Relaxed structures: Rb2MgCdF6

In Rb2MgCdF6, one F atom in 18 (next to 2 Cd) was replaced by O, Cl or Br. All runs used one cell of 30 atoms, in which the atoms and the lattice relaxed.

Rb2MgCdF6 (P4/mmm), relaxed in HSE06:
{"group": "P4/mmm", "cell": {"a": 5.997, "c": 4.312}, "sites": [["Cd", "1c", 0.5, 0.5, 0], ["F", "1b", 0, 0, 0.5], ["F", "1d", 0.5, 0.5, 0.5], ["F", "4j", 0.2348, 0.2348, 0], ["Mg", "1a", 0, 0, 0], ["Rb", "2e", 0, 0.5, 0.5]]}

Rb2MgCdF6 (P4/mmm), relaxed in r2SCANh:
{"group": "P4/mmm", "cell": {"a": 5.948, "c": 4.273}, "sites": [["Cd", "1c", 0.5, 0.5, 0], ["F", "1b", 0, 0, 0.5], ["F", "1d", 0.5, 0.5, 0.5], ["F", "4j", 0.2348, 0.2348, 0], ["Mg", "1a", 0, 0, 0], ["Rb", "2e", 0, 0.5, 0.5]]}

O substituting for F (next to 2 Cd) in Rb2MgCdF6 (P4/mmm), 1 in 18, spin-polarized, relaxed in HSE06:
{"group": "C2/m", "cell": {"a": 12.105, "b": 8.52, "c": 9.526, "beta": 107.63}, "sites": [["Cd", "2b", 0, 0.5, 0], ["Cd", "4i", 0.1669, 0, 0.6674], ["F", "2d", 0, 0.5, 0.5], ["F", "4g", 0, 0.2355, 0], ["F", "4i", 0.0771, 0, 0.8431], ["F", "4i", 0.0886, 0.5, 0.8239], ["F", "4i", 0.1656, 0, 0.165], ["F", "4i", 0.1665, 0.5, 0.1677], ["F", "4i", 0.2461, 0.5, 0.5118], ["F", "8j", 0.1696, 0.2668, 0.67], ["Mg", "2a", 0, 0, 0], ["Mg", "4i", 0.1689, 0.5, 0.6691], ["O", "2c", 0, 0, 0.5], ["Rb", "4e", 0.25, 0.25, 0], ["Rb", "8j", 0.0834, 0.2543, 0.3331]]}

O substituting for F (next to 2 Cd) in Rb2MgCdF6 (P4/mmm), 1 in 18, spin-polarized, relaxed in PBEsol:
{"group": "C2/m", "cell": {"a": 11.941, "b": 8.47, "c": 9.499, "beta": 107.9}, "sites": [["Cd", "2b", 0, 0.5, 0], ["Cd", "4i", 0.1646, 0, 0.666], ["F", "2d", 0, 0.5, 0.5], ["F", "4g", 0, 0.2367, 0], ["F", "4i", 0.0803, 0, 0.8468], ["F", "4i", 0.0878, 0.5, 0.8235], ["F", "4i", 0.1654, 0, 0.1666], ["F", "4i", 0.1682, 0.5, 0.1679], ["F", "4i", 0.2484, 0.5, 0.5116], ["F", "8j", 0.1702, 0.2661, 0.669], ["Mg", "2a", 0, 0, 0], ["Mg", "4i", 0.169, 0.5, 0.6687], ["O", "2c", 0, 0, 0.5], ["Rb", "4e", 0.25, 0.25, 0], ["Rb", "8j", 0.0826, 0.2531, 0.3327]]}

O substituting for F (next to 2 Cd) in Rb2MgCdF6 (P4/mmm), 1 in 18, spin-polarized, relaxed in r2SCAN:
{"group": "C2/m", "cell": {"a": 12.024, "b": 8.467, "c": 9.47, "beta": 107.72}, "sites": [["Cd", "2b", 0, 0.5, 0], ["Cd", "4i", 0.1668, 0, 0.6672], ["F", "2d", 0, 0.5, 0.5], ["F", "4g", 0, 0.2355, 0], ["F", "4i", 0.077, 0, 0.843], ["F", "4i", 0.0884, 0.5, 0.8237], ["F", "4i", 0.1657, 0, 0.165], ["F", "4i", 0.1667, 0.5, 0.1675], ["F", "4i", 0.2461, 0.5, 0.5119], ["F", "8j", 0.1697, 0.2667, 0.67], ["Mg", "2a", 0, 0, 0], ["Mg", "4i", 0.1686, 0.5, 0.6689], ["O", "2c", 0, 0, 0.5], ["Rb", "4e", 0.25, 0.25, 0], ["Rb", "8j", 0.0834, 0.2539, 0.333]]}

O substituting for F (next to 2 Cd) in Rb2MgCdF6 (P4/mmm), 1 in 18, spin-polarized, relaxed in r2SCAN+D3(BJ)-ATM:
{"group": "C2/m", "cell": {"a": 11.99, "b": 8.441, "c": 9.442, "beta": 107.72}, "sites": [["Cd", "2b", 0, 0.5, 0], ["Cd", "4i", 0.1668, 0, 0.6672], ["F", "2d", 0, 0.5, 0.5], ["F", "4g", 0, 0.2354, 0], ["F", "4i", 0.0771, 0, 0.8432], ["F", "4i", 0.0885, 0.5, 0.8237], ["F", "4i", 0.1656, 0, 0.1652], ["F", "4i", 0.1666, 0.5, 0.1675], ["F", "4i", 0.2459, 0.5, 0.5118], ["F", "8j", 0.1696, 0.2667, 0.6699], ["Mg", "2a", 0, 0, 0], ["Mg", "4i", 0.1685, 0.5, 0.6687], ["O", "2c", 0, 0, 0.5], ["Rb", "4e", 0.25, 0.25, 0], ["Rb", "8j", 0.0835, 0.2538, 0.333]]}

O substituting for F (next to 2 Cd) in Rb2MgCdF6 (P4/mmm), 1 in 18, spin-polarized, relaxed in r2SCANh:
{"group": "C2/m", "cell": {"a": 12.001, "b": 8.446, "c": 9.448, "beta": 107.66}, "sites": [["Cd", "2b", 0, 0.5, 0], ["Cd", "4i", 0.167, 0, 0.6675], ["F", "2d", 0, 0.5, 0.5], ["F", "4g", 0, 0.2354, 0], ["F", "4i", 0.0773, 0, 0.8432], ["F", "4i", 0.0886, 0.5, 0.8238], ["F", "4i", 0.1656, 0, 0.1653], ["F", "4i", 0.1665, 0.5, 0.1674], ["F", "4i", 0.2459, 0.5, 0.5117], ["F", "8j", 0.1697, 0.2667, 0.67], ["Mg", "2a", 0, 0, 0], ["Mg", "4i", 0.1686, 0.5, 0.6688], ["O", "2c", 0, 0, 0.5], ["Rb", "4e", 0.25, 0.25, 0], ["Rb", "8j", 0.0835, 0.2538, 0.333]]}

Cl substituting for F (next to 2 Cd) in Rb2MgCdF6 (P4/mmm), 1 in 18, relaxed in HSE06:
30
Lattice="5.9816 -0.0254 4.558 -0.0254 5.9816 4.558 -5.9801 -5.9801 4.5904" pbc="T T T"
Mg 0.02 0.042 0.485
F 0.064 0.086 2.452
Cd -3.027 -3.005 4.39
F -4.639 -4.618 4.481
F -1.426 -1.405 4.457
F 1.409 -1.411 4.605
F -1.432 1.431 4.605
Mg -0.024 -0.002 4.656
F 1.381 1.402 4.787
Cd 2.952 2.974 4.77
F 4.574 1.373 4.858
F 1.351 4.595 4.858
Rb 0.079 -3.086 6.788
F -0.096 -0.075 6.777
Rb -3.107 0.1 6.788
Cl -3.06 -3.038 6.871
Rb 2.924 -0.011 6.904
Rb -0.032 2.945 6.904
Rb 5.826 3.144 6.933
Rb 3.123 5.847 6.933
F 3.006 3.027 6.951
F 1.375 -1.449 8.872
F -1.47 1.397 8.872
Mg -0.06 -0.038 8.986
F 1.382 1.404 8.951
F -1.47 -1.449 9.128
Cd 2.967 2.988 9.144
F 4.591 4.612 9.22
F -0.018 0.004 10.972
F 2.944 2.965 11.327

Cl substituting for F (next to 2 Cd) in Rb2MgCdF6 (P4/mmm), 1 in 18, relaxed in PBEsol:
30
Lattice="5.9506 -0.0237 4.502 -0.0237 5.9506 4.502 -5.9486 -5.9486 4.5314" pbc="T T T"
Mg 0.019 0.04 0.439
F 0.066 0.087 2.419
Cd -3.007 -2.986 4.344
F -4.605 -4.583 4.401
F -1.421 -1.399 4.394
F 1.404 -1.407 4.546
F -1.428 1.426 4.546
Mg -0.024 -0.002 4.588
F 1.375 1.396 4.737
Cd 2.935 2.957 4.701
F 4.545 1.37 4.777
F 1.349 4.566 4.777
Rb 0.085 -3.066 6.706
F -0.096 -0.075 6.708
Rb -3.087 0.106 6.706
Cl -3.041 -3.02 6.785
Rb 2.91 -0.009 6.817
Rb -0.03 2.932 6.817
Rb 5.792 3.121 6.838
Rb 3.1 5.813 6.838
F 2.984 3.006 6.86
F 1.372 -1.438 8.776
F -1.459 1.394 8.776
Mg -0.056 -0.035 8.886
F 1.378 1.399 8.856
F -1.461 -1.44 9.037
Cd 2.953 2.975 9.03
F 4.561 4.582 9.088
F -0.017 0.004 10.892
F 2.938 2.96 11.191

Cl substituting for F (next to 2 Cd) in Rb2MgCdF6 (P4/mmm), 1 in 18, relaxed in r2SCAN:
30
Lattice="5.9523 -0.0215 4.5076 -0.0215 5.9523 4.5076 -5.9523 -5.9523 4.5366" pbc="T T T"
Mg 0.017 0.039 0.43
F 0.057 0.079 2.409
Cd -3.007 -2.986 4.342
F -4.608 -4.587 4.422
F -1.417 -1.396 4.41
F 1.4 -1.402 4.546
F -1.424 1.421 4.546
Mg -0.023 -0.002 4.592
F 1.372 1.393 4.718
Cd 2.939 2.96 4.712
F 4.55 1.369 4.768
F 1.347 4.571 4.768
Rb 0.088 -3.063 6.713
F -0.088 -0.067 6.715
Rb -3.084 0.109 6.713
Cl -3.039 -3.018 6.793
Rb 2.916 -0.008 6.822
Rb -0.029 2.938 6.822
Rb 5.791 3.113 6.85
Rb 3.092 5.813 6.85
F 2.966 2.988 6.87
F 1.369 -1.432 8.8
F -1.453 1.39 8.8
Mg -0.055 -0.033 8.908
F 1.375 1.396 8.884
F -1.457 -1.435 9.049
Cd 2.954 2.976 9.041
F 4.564 4.585 9.106
F -0.018 0.003 10.913
F 2.953 2.974 11.202

Cl substituting for F (next to 2 Cd) in Rb2MgCdF6 (P4/mmm), 1 in 18, relaxed in r2SCAN+D3(BJ)-ATM:
30
Lattice="5.9359 -0.0206 4.4888 -0.0206 5.9359 4.4888 -5.9359 -5.9359 4.5165" pbc="T T T"
Mg 0.017 0.038 0.411
F 0.057 0.078 2.392
Cd -2.998 -2.977 4.324
F -4.593 -4.572 4.398
F -1.412 -1.391 4.391
F 1.395 -1.398 4.525
F -1.419 1.416 4.525
Mg -0.023 -0.002 4.571
F 1.367 1.388 4.694
F 4.538 1.366 4.736
Cd 2.931 2.952 4.691
F 1.345 4.559 4.736
Rb 0.087 -3.05 6.688
F -0.087 -0.065 6.69
Rb -3.071 0.108 6.688
Cl -3.031 -3.009 6.763
Rb 2.911 -0.007 6.791
Rb -0.028 2.932 6.791
F 2.954 2.975 6.84
Rb 5.775 3.099 6.821
Rb 3.078 5.797 6.821
F 1.365 -1.424 8.772
F -1.446 1.386 8.772
Mg -0.053 -0.031 8.879
F 1.37 1.392 8.855
F -1.45 -1.429 9.014
Cd 2.946 2.967 9.003
F 4.55 4.572 9.064
F -0.019 0.003 10.889
F 2.95 2.971 11.155

Cl substituting for F (next to 2 Cd) in Rb2MgCdF6 (P4/mmm), 1 in 18, relaxed in r2SCANh:
30
Lattice="5.9382 -0.0221 4.5012 -0.0221 5.9382 4.5012 -5.9385 -5.9385 4.5313" pbc="T T T"
Mg 0.018 0.039 0.434
F 0.058 0.079 2.408
Cd -3.001 -2.98 4.334
F -4.598 -4.577 4.417
F -1.414 -1.393 4.404
F 1.396 -1.399 4.54
F -1.421 1.417 4.54
Mg -0.023 -0.002 4.586
F 1.368 1.389 4.713
Cd 2.931 2.953 4.708
F 4.539 1.365 4.766
F 1.344 4.56 4.766
Rb 0.088 -3.055 6.702
F -0.089 -0.068 6.705
Rb -3.077 0.109 6.702
Cl -3.033 -3.012 6.784
Rb 2.908 -0.008 6.813
Rb -0.03 2.93 6.813
Rb 5.776 3.107 6.841
Rb 3.086 5.798 6.841
F 2.96 2.982 6.862
F 1.365 -1.429 8.785
F -1.45 1.386 8.785
Mg -0.055 -0.034 8.893
F 1.371 1.392 8.87
F -1.454 -1.433 9.036
Cd 2.947 2.968 9.028
F 4.553 4.574 9.094
F -0.018 0.003 10.892
F 2.944 2.966 11.186

Br substituting for F (next to 2 Cd) in Rb2MgCdF6 (P4/mmm), 1 in 18, relaxed in HSE06:
30
Lattice="5.9802 -0.0417 4.6309 -0.0417 5.9802 4.6309 -5.9816 -5.9816 4.6884" pbc="T T T"
Mg 0.033 0.04 0.189
F 0.08 0.086 2.443
Cd -2.988 -2.982 4.401
F -1.418 -1.412 4.388
F 1.394 -1.455 4.622
Mg -0.018 -0.012 4.567
F -1.462 1.4 4.622
F -4.541 -4.535 4.657
F 1.381 1.387 4.818
Cd 2.988 2.995 4.897
F 4.571 1.405 4.984
F 1.399 4.577 4.984
F -0.136 -0.13 6.788
Rb 0.176 -3.22 6.864
Rb 3.02 -0.043 6.91
Rb -3.227 0.182 6.864
Rb -0.05 3.026 6.91
Br -2.96 -2.953 7
F 2.943 2.949 7.082
Rb 5.801 3.038 7.086
Rb 3.032 5.807 7.086
Mg -0.085 -0.078 8.753
F 1.359 -1.429 8.896
F -1.435 1.365 8.896
F 1.299 1.305 9.206
Cd 2.932 2.939 9.272
F -1.372 -1.365 9.496
F 4.52 4.526 9.485
F 2.916 2.922 11.471
F -0.075 -0.068 12.164

Br substituting for F (next to 2 Cd) in Rb2MgCdF6 (P4/mmm), 1 in 18, relaxed in PBEsol:
30
Lattice="5.9469 -0.0426 4.5774 -0.0426 5.9469 4.5774 -5.9473 -5.9473 4.6344" pbc="T T T"
Mg 0.033 0.039 0.195
F 0.084 0.091 2.392
F -1.41 -1.404 4.314
Cd -2.966 -2.96 4.359
Mg -0.017 -0.011 4.523
F -4.513 -4.507 4.585
F 1.391 -1.449 4.565
F -1.456 1.397 4.565
F 1.377 1.384 4.767
Cd 2.97 2.977 4.833
F 4.542 1.399 4.92
F 1.393 4.548 4.92
F -0.14 -0.134 6.697
Rb 0.182 -3.207 6.8
Rb 3.003 -0.044 6.83
Rb -3.213 0.188 6.8
Rb -0.05 3.009 6.83
Br -2.943 -2.936 6.917
F 2.917 2.923 6.998
Rb 5.76 3.024 7.01
Rb 3.018 5.766 7.01
Mg -0.085 -0.079 8.67
F 1.356 -1.424 8.8
F -1.43 1.362 8.8
F 1.295 1.302 9.116
Cd 2.913 2.919 9.166
F -1.37 -1.364 9.412
F 4.491 4.497 9.371
F 2.904 2.91 11.343
F -0.074 -0.068 11.991

Br substituting for F (next to 2 Cd) in Rb2MgCdF6 (P4/mmm), 1 in 18, relaxed in r2SCAN:
30
Lattice="5.9499 -0.0397 4.5815 -0.0397 5.9499 4.5815 -5.9544 -5.9544 4.6401" pbc="T T T"
Mg 0.031 0.037 0.179
F 0.075 0.081 2.4
F -1.409 -1.403 4.348
Cd -2.973 -2.967 4.358
Mg -0.019 -0.012 4.53
F -4.525 -4.519 4.593
F 1.385 -1.446 4.578
F -1.452 1.391 4.578
F 1.373 1.379 4.764
Cd 2.971 2.977 4.845
F 4.547 1.393 4.909
F 1.387 4.553 4.909
F -0.134 -0.127 6.719
Rb 0.184 -3.195 6.794
Rb 2.998 -0.041 6.842
Rb -3.201 0.19 6.794
Rb -0.047 3.005 6.842
Br -2.948 -2.942 6.926
F 2.91 2.916 7.007
Rb 5.761 3.023 7.012
Rb 3.017 5.767 7.012
Mg -0.084 -0.078 8.692
F 1.353 -1.42 8.832
F -1.427 1.359 8.832
F 1.299 1.305 9.107
Cd 2.918 2.925 9.175
F -1.374 -1.368 9.406
F 4.5 4.506 9.362
F 2.924 2.93 11.352
F -0.072 -0.066 11.991

Br substituting for F (next to 2 Cd) in Rb2MgCdF6 (P4/mmm), 1 in 18, relaxed in r2SCAN+D3(BJ)-ATM:
30
Lattice="5.9321 -0.0397 4.5636 -0.0397 5.9321 4.5636 -5.9368 -5.9368 4.6224" pbc="T T T"
Mg 0.03 0.036 0.173
F 0.074 0.08 2.387
Cd -2.964 -2.958 4.344
F -1.404 -1.398 4.333
Mg -0.019 -0.012 4.513
F -4.513 -4.507 4.574
F 1.38 -1.441 4.562
F -1.447 1.387 4.562
F 1.368 1.375 4.744
Cd 2.962 2.968 4.825
F 4.534 1.387 4.884
F 1.381 4.54 4.884
F -0.134 -0.127 6.697
Rb 0.184 -3.182 6.767
Rb 2.987 -0.041 6.816
Rb -3.189 0.19 6.767
Rb -0.047 2.994 6.816
Br -2.938 -2.932 6.9
F 2.893 2.9 6.979
Rb 5.745 3.012 6.983
Rb 3.006 5.751 6.983
Mg -0.084 -0.078 8.668
F 1.348 -1.417 8.807
F -1.423 1.354 8.807
F 1.296 1.302 9.075
Cd 2.91 2.916 9.139
F 4.488 4.494 9.318
F -1.371 -1.365 9.378
F 2.923 2.929 11.309
F -0.071 -0.064 11.928

Br substituting for F (next to 2 Cd) in Rb2MgCdF6 (P4/mmm), 1 in 18, relaxed in r2SCANh:
30
Lattice="5.9354 -0.0401 4.575 -0.0401 5.9354 4.575 -5.9404 -5.9404 4.6348" pbc="T T T"
Mg 0.031 0.037 0.18
F 0.074 0.08 2.398
F -1.406 -1.399 4.342
Cd -2.966 -2.96 4.351
Mg -0.019 -0.013 4.524
F -4.514 -4.508 4.586
F 1.382 -1.443 4.572
F -1.449 1.388 4.572
F 1.37 1.376 4.757
Cd 2.964 2.971 4.839
F 4.537 1.39 4.905
F 1.384 4.543 4.905
F -0.133 -0.127 6.71
Rb 0.183 -3.189 6.785
Rb 2.992 -0.042 6.832
Rb -3.196 0.19 6.785
Rb -0.048 2.998 6.832
Br -2.942 -2.936 6.917
F 2.9 2.906 6.997
Rb 5.746 3.014 7.006
Rb 3.008 5.752 7.006
Mg -0.085 -0.078 8.677
F 1.349 -1.418 8.815
F -1.424 1.355 8.815
F 1.294 1.3 9.097
Cd 2.91 2.916 9.162
F 4.488 4.495 9.349
F -1.371 -1.364 9.394
F 2.918 2.924 11.336
F -0.074 -0.068 11.979
